Relaxed structures from a DFT study of the (11-27)[1-100] symmetric tilt grain boundary in hcp Ti

They can include metastable forms and reference structures, such as a clean host or a free molecule. Learned potentials proposed many of the starting structures, and made any amorphous part.

One form of the boundary (Ti86), relaxed in r2SCAN:
86
Lattice="5.0848 0 0 2.5424 11.2734 0 0 0 25.9627" pbc="T T T"
Ti 3.309 10.828 0.395
Ti 4.146 5.758 0.647
Ti 3.412 0.826 0.794
Ti 1.686 7.327 1.272
Ti 0.828 2.38 1.484
Ti 4.311 8.537 1.657
Ti 3.309 3.408 2.15
Ti 6.607 9.832 2.505
Ti 6.122 5.052 2.669
Ti 1.81 0.145 3.035
Ti 3.379 6.546 3.218
Ti 4.333 1.073 3.412
Ti 1.345 2.677 4.228
Ti 5.969 7.644 4.196
Ti 3.428 9.164 4.319
Ti 4.223 4.321 4.486
Ti 0.669 0.284 5.732
Ti 3.496 1.941 5.732
Ti 1.65 5.137 5.732
Ti 3.746 6.831 5.732
Ti 5.773 10.328 5.732
Ti 4.223 4.321 6.978
Ti 3.428 9.164 7.145
Ti 1.345 2.677 7.236
Ti 5.969 7.644 7.268
Ti 4.333 1.073 8.052
Ti 3.379 6.546 8.246
Ti 1.81 0.145 8.429
Ti 6.122 5.052 8.796
Ti 6.607 9.832 8.959
Ti 3.309 3.408 9.314
Ti 4.311 8.537 9.807
Ti 0.828 2.38 9.98
Ti 1.686 7.327 10.192
Ti 3.412 0.826 10.67
Ti 4.146 5.758 10.817
Ti 3.309 10.828 11.07
Ti 1.756 4.509 11.56
Ti 6.015 9.51 11.802
Ti 4.204 3.217 12.026
Ti 3.423 8.056 12.42
Ti 1.612 1.764 12.644
Ti 5.871 6.764 12.885
Ti 4.318 0.446 13.376
Ti 3.482 5.516 13.628
Ti 4.215 10.448 13.776
Ti 5.941 3.946 14.253
Ti 6.8 8.893 14.466
Ti 3.316 2.736 14.638
Ti 4.318 7.865 15.131
Ti 1.021 1.442 15.486
Ti 1.505 6.221 15.65
Ti 5.817 11.128 16.016
Ti 4.248 4.727 16.199
Ti 3.294 10.2 16.393
Ti 1.658 3.629 17.177
Ti 6.283 8.597 17.209
Ti 4.199 2.11 17.301
Ti 3.405 6.953 17.467
Ti 1.855 0.945 18.713
Ti 3.882 4.443 18.713
Ti 5.977 6.137 18.713
Ti 4.132 9.332 18.713
Ti 6.958 10.99 18.713
Ti 3.405 6.953 19.959
Ti 4.199 2.11 20.126
Ti 1.658 3.629 20.25
Ti 6.283 8.597 20.218
Ti 3.294 10.2 21.033
Ti 4.248 4.727 21.228
Ti 5.817 11.128 21.411
Ti 1.505 6.221 21.777
Ti 1.021 1.442 21.94
Ti 4.318 7.865 22.296
Ti 3.316 2.736 22.789
Ti 6.8 8.893 22.961
Ti 5.941 3.946 23.173
Ti 4.215 10.448 23.651
Ti 3.482 5.516 23.798
Ti 4.318 0.446 24.051
Ti 5.871 6.764 24.541
Ti 1.612 1.764 24.783
Ti 3.423 8.056 25.007
Ti 4.204 3.217 25.401
Ti 6.015 9.51 25.625
Ti 1.756 4.509 25.867

One form of the boundary (Ti88), relaxed in r2SCAN:
88
Lattice="5.0848 0 0 2.5424 11.2734 0 0 0 26.1979" pbc="T T T"
Ti 4.26 6.613 0.167
Ti 3.643 0.661 0.939
Ti 1.692 6.907 1.036
Ti 1.293 2.474 1.529
Ti 3.411 4.408 1.556
Ti 3.115 9.182 1.703
Ti 5.7 8.758 2.67
Ti 3.751 6.836 2.908
Ti 1.914 0.258 3.012
Ti 3.924 2.224 3.087
Ti 5.871 5.061 3.066
Ti 7.009 10.905 3.616
Ti 3.332 4.547 4.305
Ti 1.131 2.722 4.533
Ti 3.887 9.369 4.592
Ti 1.808 7.517 4.865
Ti 3.1 1.201 5.458
Ti 4.369 6.766 5.549
Ti 1.289 5.112 6.041
Ti 0.577 0.472 6.06
Ti 6.103 9.894 6.251
Ti 4.247 3.44 6.665
Ti 3.229 8.6 7.137
Ti 1.699 2.785 7.472
Ti 5.927 7.613 7.815
Ti 3.793 1.093 7.965
Ti 3.199 5.798 7.977
Ti 4.232 10.75 8.435
Ti 5.7 4.992 8.684
Ti 6.784 9.952 9.231
Ti 3.61 3.57 9.602
Ti 3.949 8.285 9.725
Ti 0.634 1.754 9.8
Ti 1.869 6.741 10.335
Ti 3.134 0.945 10.51
Ti 4.414 5.968 11.066
Ti 1.437 4.124 11.252
Ti 3.574 10.745 11.261
Ti 5.815 8.928 11.712
Ti 4.5 2.556 12.115
Ti 3.308 8.329 12.52
Ti 1.913 1.906 12.958
Ti 6.433 6.579 12.967
Ti 6.54 11.241 13.017
Ti 3.367 4.66 13.266
Ti 3.984 10.612 14.038
Ti 5.935 4.366 14.135
Ti 6.334 8.8 14.628
Ti 4.216 6.866 14.655
Ti 4.513 2.092 14.802
Ti 1.927 2.516 15.769
Ti 3.876 4.437 16.007
Ti 5.713 11.016 16.111
Ti 1.757 6.212 16.165
Ti 3.703 9.049 16.186
Ti 0.619 0.369 16.715
Ti 4.295 6.726 17.404
Ti 6.497 8.552 17.632
Ti 3.74 1.905 17.69
Ti 5.819 3.757 17.964
Ti 3.258 4.507 18.648
Ti 4.527 10.072 18.557
Ti 6.338 6.162 19.14
Ti 7.051 10.801 19.159
Ti 1.524 1.379 19.35
Ti 3.38 7.834 19.763
Ti 4.398 2.673 20.236
Ti 5.929 8.489 20.571
Ti 1.7 3.661 20.914
Ti 4.429 5.476 21.076
Ti 3.834 10.18 21.064
Ti 3.396 0.524 21.534
Ti 1.928 6.281 21.783
Ti 0.843 1.322 22.33
Ti 4.017 7.704 22.701
Ti 3.678 2.988 22.824
Ti 6.993 9.52 22.899
Ti 5.758 4.532 23.434
Ti 4.493 10.328 23.609
Ti 3.214 5.306 24.165
Ti 4.053 0.529 24.36
Ti 6.19 7.15 24.351
Ti 1.812 2.346 24.811
Ti 3.127 8.717 25.214
Ti 4.319 2.944 25.619
Ti 1.087 0.032 26.116
Ti 1.194 4.694 26.066
Ti 5.714 9.367 26.057

One form of the boundary (Ti84), relaxed in r2SCAN:
84
Lattice="5.0848 0 0 2.5424 11.2734 0 0 0 25.3838" pbc="T T T"
Ti 2.785 7.572 0.222
Ti 1.898 2.547 0.498
Ti 5.231 8.866 0.755
Ti 4.455 4.07 1.115
Ti 2.726 10.371 1.304
Ti 1.794 5.322 1.609
Ti 2.763 0.234 2.008
Ti 4.516 6.583 2.371
Ti 5.178 1.811 2.571
Ti 6.841 8.137 2.928
Ti 2.743 3.202 3.1
Ti 4.285 9.131 3.359
Ti 5.254 4.442 4.029
Ti 7.218 10.77 4.009
Ti 2.709 5.817 4.253
Ti 1.933 0.963 4.489
Ti 4.532 2.059 5.402
Ti 5.155 7.011 5.597
Ti 2.618 8.385 5.615
Ti 5.241 9.926 5.565
Ti 1.981 3.353 5.795
Ti 2.428 5.932 6.947
Ti 2.959 10.865 6.901
Ti 2.859 0.942 7.088
Ti 4.796 4.474 7.197
Ti 5.925 9.241 7.805
Ti 2.356 3.471 8.303
Ti 3.35 8.293 8.354
Ti 5.156 1.873 8.532
Ti 5.71 6.691 8.809
Ti 2.24 0.235 9.413
Ti 3.254 5.595 9.603
Ti 7.372 10.56 9.878
Ti 5.567 4.164 10.147
Ti 4.996 8.972 10.457
Ti 3.252 2.575 10.694
Ti 2.312 7.717 11.087
Ti 0.671 1.537 11.345
Ti 4.94 6.434 11.646
Ti 3.111 0.048 12.013
Ti 2.403 4.942 12.218
Ti 3.25 9.932 12.519
Ti 4.842 3.701 12.914
Ti 5.729 8.726 13.19
Ti 2.396 2.408 13.447
Ti 3.173 7.203 13.807
Ti 4.901 0.902 13.996
Ti 5.833 5.951 14.301
Ti 4.865 11.04 14.699
Ti 3.111 4.691 15.063
Ti 2.449 9.463 15.263
Ti 0.786 3.137 15.62
Ti 4.884 8.072 15.792
Ti 3.342 2.142 16.05
Ti 0.41 0.503 16.7
Ti 2.373 6.832 16.721
Ti 4.918 5.457 16.945
Ti 5.695 10.311 17.181
Ti 3.095 9.214 18.094
Ti 2.386 1.347 18.257
Ti 5.009 2.889 18.307
Ti 2.472 4.263 18.289
Ti 5.646 7.92 18.487
Ti 4.668 0.409 19.592
Ti 5.199 5.342 19.639
Ti 4.769 10.332 19.779
Ti 2.831 6.8 19.889
Ti 1.703 2.032 20.497
Ti 4.277 2.98 21.045
Ti 5.271 7.802 20.995
Ti 2.471 9.401 21.224
Ti 1.917 4.583 21.501
Ti 5.388 11.038 22.105
Ti 4.374 5.679 22.295
Ti 0.256 0.714 22.569
Ti 2.06 7.11 22.838
Ti 2.632 2.301 23.149
Ti 4.375 8.698 23.386
Ti 5.316 3.556 23.779
Ti 6.956 9.736 24.037
Ti 2.687 4.839 24.337
Ti 4.516 11.225 24.705
Ti 5.224 6.332 24.91
Ti 4.377 1.341 25.211

One form of the boundary (Ti170), relaxed in r2SCAN:
170
Lattice="10.1696 0 0 2.5424 11.2734 0 0 0 25.6343" pbc="T T T"
Ti 4.631 11.203 0.024
Ti 9.709 11.157 0.201
Ti 5.553 6.188 0.254
Ti 10.651 6.186 0.311
Ti 9.691 1.043 0.638
Ti 4.57 1.085 0.597
Ti 3.011 7.335 0.952
Ti 8.074 7.34 0.953
Ti 2.229 2.451 1.347
Ti 7.303 2.44 1.392
Ti 5.409 8.834 1.492
Ti 10.483 8.823 1.538
Ti 4.638 3.934 1.931
Ti 9.701 3.939 1.932
Ti 3.021 10.23 2.246
Ti 8.142 10.188 2.287
Ti 2.061 5.087 2.574
Ti 7.159 5.085 2.63
Ti 3.003 0.116 2.683
Ti 8.081 0.07 2.861
Ti 4.778 6.523 2.98
Ti 9.826 6.566 3.016
Ti 10.513 1.6 3.325
Ti 5.473 1.628 3.354
Ti 2.113 7.968 3.535
Ti 7.234 7.98 3.575
Ti 8.117 2.739 4.081
Ti 3.046 2.788 4.059
Ti 4.693 9.077 4.256
Ti 9.903 9.113 4.601
Ti 5.362 4.173 4.681
Ti 10.461 4.151 4.652
Ti 7.188 10.772 4.886
Ti 12.206 10.726 5.086
Ti 3.155 5.825 5.157
Ti 8.275 5.827 5.213
Ti 1.995 0.575 5.28
Ti 7.096 0.461 5.469
Ti 5.703 6.73 5.547
Ti 10.84 6.721 5.57
Ti 4.912 1.996 6.315
Ti 10.017 2.059 6.316
Ti 2.707 8.4 6.297
Ti 7.806 8.404 6.347
Ti 2.223 3.601 6.528
Ti 7.291 3.587 6.523
Ti 5.52 9.837 6.657
Ti 2.86 1.087 7.851
Ti 7.92 1.184 7.851
Ti 4.671 4.575 7.851
Ti 9.755 4.599 7.851
Ti 2.147 6.031 7.851
Ti 7.15 5.992 7.851
Ti 9.728 7.327 7.851
Ti 4.76 7.484 7.851
Ti 10.772 9.752 7.851
Ti 8.136 10.827 7.851
Ti 3.115 10.92 7.851
Ti 5.52 9.837 9.044
Ti 2.223 3.601 9.174
Ti 7.291 3.587 9.179
Ti 4.912 1.996 9.386
Ti 10.017 2.059 9.385
Ti 2.707 8.4 9.404
Ti 7.806 8.404 9.354
Ti 10.84 6.721 10.131
Ti 7.096 0.461 10.232
Ti 5.703 6.73 10.154
Ti 1.995 0.575 10.421
Ti 3.155 5.825 10.544
Ti 8.275 5.827 10.488
Ti 12.206 10.726 10.615
Ti 7.188 10.772 10.816
Ti 5.362 4.173 11.021
Ti 10.461 4.151 11.049
Ti 9.903 9.113 11.1
Ti 4.693 9.077 11.445
Ti 8.117 2.739 11.621
Ti 3.046 2.788 11.642
Ti 7.234 7.98 12.126
Ti 2.113 7.968 12.166
Ti 5.473 1.628 12.348
Ti 10.513 1.6 12.376
Ti 4.778 6.523 12.721
Ti 9.826 6.566 12.685
Ti 8.081 0.07 12.841
Ti 3.003 0.116 13.019
Ti 2.061 5.087 13.128
Ti 7.159 5.085 13.071
Ti 8.142 10.188 13.414
Ti 3.021 10.23 13.455
Ti 4.638 3.934 13.77
Ti 9.701 3.939 13.769
Ti 5.409 8.834 14.209
Ti 10.483 8.823 14.164
Ti 7.303 2.44 14.309
Ti 2.229 2.451 14.355
Ti 3.011 7.335 14.75
Ti 8.074 7.34 14.748
Ti 9.691 1.043 15.063
Ti 4.57 1.085 15.104
Ti 5.553 6.188 15.447
Ti 10.651 6.186 15.391
Ti 9.709 11.157 15.5
Ti 4.631 11.203 15.678
Ti 2.886 4.708 15.833
Ti 7.934 4.75 15.798
Ti 2.199 9.673 16.142
Ti 7.239 9.645 16.171
Ti 5.478 3.293 16.392
Ti 10.599 3.305 16.352
Ti 4.595 8.535 16.898
Ti 9.666 8.485 16.876
Ti 8.019 2.197 17.073
Ti 2.809 2.16 17.418
Ti 2.251 7.122 17.47
Ti 7.35 7.101 17.498
Ti 5.524 0.501 17.703
Ti 0.506 0.548 17.903
Ti 4.437 5.447 18.03
Ti 9.557 5.449 17.974
Ti 10.717 10.698 18.097
Ti 5.616 10.813 18.286
Ti 7.009 4.543 18.365
Ti 1.872 4.552 18.388
Ti 10.005 2.874 19.114
Ti 2.695 9.215 19.133
Ti 7.8 9.277 19.133
Ti 4.906 2.869 19.164
Ti 5.421 7.687 19.34
Ti 10.489 7.673 19.345
Ti 7.192 1.436 19.474
Ti 4.576 0.446 20.668
Ti 9.597 0.353 20.668
Ti 1.94 1.521 20.668
Ti 7.952 3.79 20.668
Ti 2.984 3.946 20.668
Ti 10.565 5.242 20.668
Ti 5.562 5.281 20.668
Ti 2.957 6.674 20.668
Ti 8.041 6.699 20.668
Ti 4.792 10.089 20.668
Ti 9.852 10.186 20.668
Ti 7.192 1.436 21.861
Ti 5.421 7.687 21.996
Ti 10.489 7.673 21.991
Ti 4.906 2.869 22.172
Ti 10.005 2.874 22.221
Ti 2.695 9.215 22.202
Ti 7.8 9.277 22.203
Ti 1.872 4.552 22.948
Ti 7.009 4.543 22.971
Ti 5.616 10.813 23.05
Ti 10.717 10.698 23.238
Ti 4.437 5.447 23.306
Ti 0.506 0.548 23.432
Ti 9.557 5.449 23.361
Ti 5.524 0.501 23.633
Ti 7.35 7.101 23.838
Ti 2.809 2.16 23.918
Ti 2.251 7.122 23.866
Ti 8.019 2.197 24.262
Ti 4.595 8.535 24.438
Ti 9.666 8.485 24.459
Ti 5.478 3.293 24.944
Ti 10.599 3.305 24.983
Ti 7.239 9.645 25.165
Ti 2.199 9.673 25.194
Ti 2.886 4.708 25.502
Ti 7.934 4.75 25.538

One form of the boundary (Ti82), relaxed in r2SCAN:
82
Lattice="5.0848 0 0 2.5424 11.2734 0 0 0 24.8319" pbc="T T T"
Ti 0.891 1.003 0.253
Ti 4.181 7.264 0.362
Ti 3.331 2.27 0.589
Ti 6.811 8.447 1.166
Ti 1.03 3.53 1.499
Ti 4.127 10.023 1.739
Ti 3.297 5.115 2.076
Ti 4.248 0.232 2.151
Ti 5.836 6.081 2.384
Ti 1.676 1.37 3.193
Ti 3.757 7.674 3.193
Ti 4.22 2.839 3.31
Ti 6.018 9.293 3.518
Ti 3.892 0.539 4.728
Ti 1.808 3.998 4.728
Ti 4.396 5.307 4.728
Ti 1.642 6.877 4.728
Ti 3.499 10.154 4.728
Ti 6.018 9.293 5.938
Ti 4.22 2.839 6.147
Ti 1.676 1.37 6.264
Ti 3.757 7.674 6.263
Ti 5.836 6.081 7.073
Ti 4.248 0.232 7.305
Ti 3.297 5.115 7.381
Ti 4.127 10.023 7.718
Ti 1.03 3.53 7.957
Ti 6.811 8.447 8.291
Ti 3.331 2.27 8.868
Ti 4.181 7.264 9.095
Ti 0.891 1.003 9.203
Ti 1.775 5.741 9.63
Ti 5.942 10.726 9.922
Ti 4.298 4.591 10.048
Ti 3.345 9.582 10.406
Ti 1.543 3.174 10.845
Ti 6.084 8.099 11.028
Ti 4.282 1.691 11.466
Ti 3.329 6.683 11.825
Ti 1.686 0.547 11.951
Ti 5.852 5.532 12.243
Ti 6.737 10.271 12.669
Ti 3.446 4.009 12.777
Ti 4.297 9.003 13.005
Ti 0.817 2.826 13.582
Ti 6.597 7.743 13.915
Ti 3.5 1.25 14.155
Ti 4.331 6.159 14.492
Ti 3.38 11.041 14.567
Ti 1.792 5.192 14.8
Ti 3.87 3.599 15.609
Ti 5.951 9.904 15.609
Ti 3.408 8.434 15.726
Ti 1.61 1.98 15.934
Ti 4.128 1.119 17.144
Ti 5.985 4.396 17.144
Ti 3.232 5.966 17.144
Ti 5.819 7.276 17.144
Ti 3.736 10.735 17.144
Ti 1.61 1.98 18.354
Ti 3.408 8.434 18.563
Ti 3.87 3.599 18.679
Ti 5.951 9.904 18.68
Ti 1.792 5.192 19.489
Ti 3.38 11.041 19.721
Ti 4.331 6.159 19.797
Ti 3.5 1.25 20.134
Ti 6.597 7.743 20.373
Ti 0.817 2.826 20.707
Ti 4.297 9.003 21.284
Ti 3.446 4.009 21.511
Ti 6.737 10.271 21.619
Ti 5.852 5.532 22.046
Ti 1.686 0.547 22.338
Ti 3.329 6.683 22.464
Ti 4.282 1.691 22.822
Ti 6.084 8.099 23.261
Ti 1.543 3.174 23.444
Ti 3.345 9.582 23.882
Ti 4.298 4.591 24.241
Ti 5.942 10.726 24.367
Ti 1.775 5.741 24.659

The cleaved cell (Ti86, net moment 4.9 μB), relaxed in r2SCAN:
86
Lattice="5.0848 0 0 2.5424 11.2734 0 0 0 38.9627" pbc="T T F"
Ti 3.863 7.057 7.03
Ti 4.241 1.637 7.189
Ti 1.9 0.129 7.263
Ti 6.806 10.109 7.754
Ti 3.301 4.131 7.91
Ti 5.818 5.071 7.932
Ti 1.208 2.487 8.658
Ti 6.676 7.5 8.747
Ti 4.134 8.857 8.85
Ti 3.84 6.115 9.596
Ti 3.259 0.972 9.677
Ti 3.238 11.254 9.736
Ti 4.297 3.457 10.411
Ti 6.203 9.62 10.486
Ti 1.748 4.506 10.555
Ti 3.276 8.108 11.449
Ti 1.282 1.926 11.487
Ti 5.824 6.962 11.466
Ti 4.25 10.592 12.333
Ti 4.26 0.362 12.435
Ti 3.661 5.456 12.4
Ti 3.297 2.783 13.174
Ti 5.86 3.85 13.216
Ti 6.397 8.986 13.234
Ti 4.182 7.698 14.063
Ti 1.136 1.361 14.337
Ti 1.512 6.253 14.292
Ti 4.096 4.644 15.007
Ti 3.181 10.073 14.984
Ti 5.694 10.962 14.976
Ti 4.083 2.048 15.935
Ti 6.277 8.4 16.017
Ti 1.553 3.52 16.114
Ti 3.41 6.815 16.355
Ti 4.157 9.296 17.414
Ti 3.889 4.309 17.539
Ti 6.955 10.908 17.489
Ti 1.822 0.941 17.566
Ti 6.019 5.995 17.581
Ti 3.454 6.903 18.797
Ti 4.259 2.061 18.935
Ti 6.277 8.51 19.022
Ti 1.727 3.574 19.148
Ti 3.331 10.11 19.788
Ti 4.292 4.683 20.077
Ti 5.868 11.066 20.163
Ti 1.547 6.198 20.614
Ti 1.062 1.358 20.766
Ti 4.335 7.792 21.144
Ti 3.346 2.646 21.634
Ti 6.814 8.886 21.806
Ti 0.907 3.874 21.998
Ti 4.293 10.405 22.401
Ti 3.494 5.462 22.641
Ti 4.322 0.354 22.825
Ti 5.899 6.669 23.328
Ti 1.609 1.72 23.665
Ti 3.462 8.032 23.872
Ti 4.318 3.185 24.231
Ti 5.948 9.442 24.502
Ti 1.755 4.377 24.687
Ti 3.352 10.674 25.044
Ti 4.174 5.785 25.479
Ti 3.501 0.822 25.58
Ti 1.762 7.172 26.001
Ti 0.816 2.215 26.405
Ti 4.229 8.414 26.577
Ti 3.346 3.431 26.84
Ti 6.756 9.876 27.2
Ti 6.019 4.883 27.406
Ti 4.295 11.154 27.642
Ti 3.316 6.162 28.297
Ti 4.07 1.189 28.453
Ti 5.897 7.467 28.686
Ti 1.756 2.722 29.128
Ti 3.364 8.939 29.263
Ti 4.3 3.803 29.506
Ti 5.876 10.169 29.956
Ti 0.849 0.347 30.218
Ti 1.429 5.274 30.291
Ti 4.233 6.869 30.848
Ti 3.32 1.569 31.193
Ti 6.82 7.878 31.328
Ti 0.719 2.869 31.667
Ti 3.364 4.476 31.932
Ti 4.053 9.583 31.864

The cleaved cell (Ti86, net moment 5.7 μB), relaxed in r2SCAN:
86
Lattice="5.0848 0 0 2.5424 11.2734 0 0 0 38.9627" pbc="T T F"
Ti 3.852 9.664 7.029
Ti 4.27 4.278 7.196
Ti 1.899 2.724 7.304
Ti 4.314 1.454 7.717
Ti 3.321 6.782 7.898
Ti 5.833 7.762 7.989
Ti 1.228 5.159 8.652
Ti 6.706 10.195 8.761
Ti 1.637 0.224 8.903
Ti 3.827 8.777 9.588
Ti 0.723 2.634 9.741
Ti 3.289 3.641 9.673
Ti 4.311 6.111 10.42
Ti 3.695 1.032 10.515
Ti 1.755 7.154 10.606
Ti 5.839 9.665 11.403
Ti 1.28 4.583 11.491
Ti 3.252 10.749 11.502
Ti 1.737 1.935 12.324
Ti 3.737 8.079 12.331
Ti 4.266 2.987 12.48
Ti 3.284 5.514 13.185
Ti 3.862 0.367 13.359
Ti 5.811 6.545 13.366
Ti 4.268 10.097 13.987
Ti 6.796 9.019 14.087
Ti 1.21 3.899 14.204
Ti 0.799 1.304 14.994
Ti 3.316 2.432 15.144
Ti 3.818 7.628 15.164
Ti 4.299 4.848 15.818
Ti 1.711 5.797 15.958
Ti 5.429 10.993 16.272
Ti 2.935 10.121 16.42
Ti 6.062 8.284 16.865
Ti 1.336 3.133 17.149
Ti 4.124 1.616 17.648
Ti 3.381 6.812 17.626
Ti 3.658 4.171 18.443
Ti 4.101 9.131 18.747
Ti 6.662 10.421 18.67
Ti 1.53 0.631 18.943
Ti 6.029 5.684 18.872
Ti 3.451 6.657 19.973
Ti 1.73 3.218 20.136
Ti 6.305 8.201 20.194
Ti 4.318 2.014 20.346
Ti 4.085 4.553 21.209
Ti 3.35 9.924 21.227
Ti 5.858 10.873 21.221
Ti 1.277 1.191 21.989
Ti 1.612 6.101 22.015
Ti 4.308 7.513 22.221
Ti 0.861 3.712 22.988
Ti 6.542 8.846 22.952
Ti 3.407 2.663 23.07
Ti 4.377 0.214 23.807
Ti 3.77 5.32 23.87
Ti 4.377 10.443 23.931
Ti 1.373 1.788 24.795
Ti 5.933 6.865 24.809
Ti 3.401 7.969 24.81
Ti 1.796 4.411 25.653
Ti 6.372 9.511 25.694
Ti 4.335 3.353 25.79
Ti 3.418 0.858 26.522
Ti 3.921 5.945 26.606
Ti 3.411 11.054 26.64
Ti 4.376 8.582 27.423
Ti 1.279 2.436 27.483
Ti 1.813 7.501 27.559
Ti 5.885 5.007 28.383
Ti 6.504 10.153 28.467
Ti 3.329 3.97 28.551
Ti 1.852 0.49 29.231
Ti 4.366 1.499 29.312
Ti 3.821 6.634 29.366
Ti 3.488 9.349 30.052
Ti 6.041 8.033 30.214
Ti 1.34 3.01 30.336
Ti 1.82 5.613 30.989
Ti 4.329 4.642 31.071
Ti 5.866 10.563 31.265
Ti 0.665 0.557 31.665
Ti 3.387 2.131 31.785
Ti 3.802 7.526 31.934

The cleaved cell (Ti86, net moment 3.6 μB), relaxed in r2SCAN under constraints:
86
Lattice="5.0848 0 0 2.5424 11.2734 0 0 0 38.9627" pbc="T T F"
Ti 0.896 3.274 6.764
Ti 3.38 1.779 7.421
Ti 4.186 6.773 7.551
Ti 0.769 0.422 7.759
Ti 1.662 5.407 8.31
Ti 5.951 10.276 8.346
Ti 4.228 4.125 8.701
Ti 3.409 8.936 9.21
Ti 1.568 2.67 9.274
Ti 5.859 7.685 9.621
Ti 4.254 1.197 9.947
Ti 3.481 6.333 10.186
Ti 1.746 0.007 10.35
Ti 5.95 4.898 10.957
Ti 6.656 9.893 11.062
Ti 3.345 3.58 11.37
Ti 4.265 8.513 11.859
Ti 0.908 2.258 12.033
Ti 1.712 7.26 12.284
Ti 3.377 0.839 12.721
Ti 4.145 5.818 12.934
Ti 3.34 10.847 13.157
Ti 1.755 4.467 13.649
Ti 6.034 9.498 13.88
Ti 4.243 3.213 14.035
Ti 3.423 8.056 14.501
Ti 1.612 1.764 14.725
Ti 5.871 6.764 14.967
Ti 4.318 0.446 15.457
Ti 3.482 5.516 15.71
Ti 4.215 10.448 15.857
Ti 5.941 3.946 16.335
Ti 6.8 8.893 16.547
Ti 3.316 2.736 16.72
Ti 4.318 7.865 17.213
Ti 1.021 1.442 17.568
Ti 1.505 6.221 17.732
Ti 5.817 11.128 18.098
Ti 4.248 4.727 18.281
Ti 3.294 10.2 18.475
Ti 1.658 3.629 19.259
Ti 6.283 8.597 19.291
Ti 4.199 2.11 19.382
Ti 3.405 6.953 19.549
Ti 1.855 0.945 20.795
Ti 3.882 4.443 20.795
Ti 5.977 6.137 20.795
Ti 4.132 9.332 20.795
Ti 6.958 10.99 20.795
Ti 3.405 6.953 22.041
Ti 4.199 2.11 22.208
Ti 1.658 3.629 22.331
Ti 6.283 8.597 22.299
Ti 3.294 10.2 23.115
Ti 4.248 4.727 23.309
Ti 5.817 11.128 23.492
Ti 1.505 6.221 23.858
Ti 1.021 1.442 24.022
Ti 4.318 7.865 24.377
Ti 3.316 2.736 24.87
Ti 6.8 8.893 25.043
Ti 5.941 3.946 25.255
Ti 4.215 10.448 25.733
Ti 3.482 5.516 25.88
Ti 4.318 0.446 26.133
Ti 5.871 6.764 26.623
Ti 1.612 1.764 26.865
Ti 3.423 8.056 27.089
Ti 4.246 3.245 27.487
Ti 5.967 9.521 27.701
Ti 1.759 4.445 27.889
Ti 3.32 10.725 28.42
Ti 4.079 5.787 28.708
Ti 3.433 0.853 28.915
Ti 1.785 7.321 29.347
Ti 0.79 2.283 29.569
Ti 4.332 8.382 29.805
Ti 3.34 3.48 30.23
Ti 5.938 4.985 30.491
Ti 6.584 9.882 30.489
Ti 1.684 0.12 30.983
Ti 3.311 6.163 31.431
Ti 4.224 1.177 31.625
Ti 5.868 7.462 31.901
Ti 1.531 2.928 32.107
Ti 3.311 8.904 32.199

The cleaved cell (Ti86, net moment 0.9 μB), relaxed in r2SCAN under constraints:
86
Lattice="5.0848 0 0 2.5424 11.2734 0 0 0 38.9627" pbc="T T F"
Ti 4.281 1.406 7.023
Ti 3.538 6.558 7.056
Ti 4.373 11.102 7.301
Ti 5.892 4.859 7.71
Ti 6.843 9.784 7.778
Ti 3.357 3.793 8.071
Ti 1.114 2.244 8.681
Ti 4.263 8.562 8.71
Ti 1.725 7.168 9.003
Ti 3.366 0.766 9.451
Ti 4.174 5.84 9.661
Ti 3.326 10.902 9.838
Ti 1.784 4.399 10.367
Ti 6.09 9.463 10.53
Ti 4.31 3.175 10.641
Ti 3.423 8.056 11.244
Ti 1.612 1.764 11.468
Ti 5.871 6.764 11.71
Ti 4.318 0.446 12.2
Ti 3.482 5.516 12.453
Ti 4.215 10.448 12.6
Ti 5.941 3.946 13.077
Ti 6.8 8.893 13.29
Ti 3.316 2.736 13.462
Ti 4.318 7.865 13.955
Ti 1.021 1.442 14.311
Ti 1.505 6.221 14.474
Ti 5.817 11.128 14.84
Ti 4.248 4.727 15.023
Ti 3.294 10.2 15.217
Ti 1.658 3.629 16.001
Ti 6.283 8.597 16.033
Ti 4.199 2.11 16.125
Ti 3.405 6.953 16.292
Ti 1.855 0.945 17.538
Ti 3.882 4.443 17.538
Ti 5.977 6.137 17.538
Ti 4.132 9.332 17.538
Ti 6.958 10.99 17.538
Ti 3.405 6.953 18.783
Ti 4.199 2.11 18.95
Ti 6.283 8.597 19.042
Ti 1.658 3.629 19.074
Ti 3.294 10.2 19.858
Ti 4.248 4.727 20.052
Ti 5.817 11.128 20.235
Ti 1.505 6.221 20.601
Ti 1.021 1.442 20.765
Ti 4.318 7.865 21.12
Ti 3.316 2.736 21.613
Ti 6.8 8.893 21.785
Ti 5.941 3.946 21.998
Ti 4.215 10.448 22.475
Ti 3.482 5.516 22.623
Ti 4.318 0.446 22.875
Ti 5.871 6.764 23.366
Ti 1.612 1.764 23.607
Ti 3.423 8.056 23.831
Ti 4.277 3.227 24.233
Ti 5.967 9.503 24.481
Ti 1.737 4.443 24.67
Ti 3.336 10.757 25.096
Ti 4.142 5.832 25.464
Ti 3.444 0.873 25.606
Ti 1.747 7.239 26.024
Ti 0.813 2.267 26.363
Ti 4.232 8.458 26.548
Ti 3.333 3.498 26.849
Ti 6.713 9.911 27.206
Ti 5.996 4.931 27.397
Ti 4.274 11.228 27.689
Ti 3.314 6.217 28.285
Ti 4.092 1.228 28.456
Ti 5.877 7.52 28.695
Ti 1.738 2.75 29.113
Ti 3.355 8.982 29.247
Ti 4.287 3.856 29.514
Ti 5.877 10.216 29.97
Ti 0.836 0.389 30.255
Ti 1.429 5.314 30.276
Ti 4.228 6.907 30.842
Ti 3.311 1.626 31.182
Ti 6.824 7.911 31.331
Ti 0.715 2.929 31.662
Ti 3.351 4.531 31.94
Ti 4.054 9.6 31.863
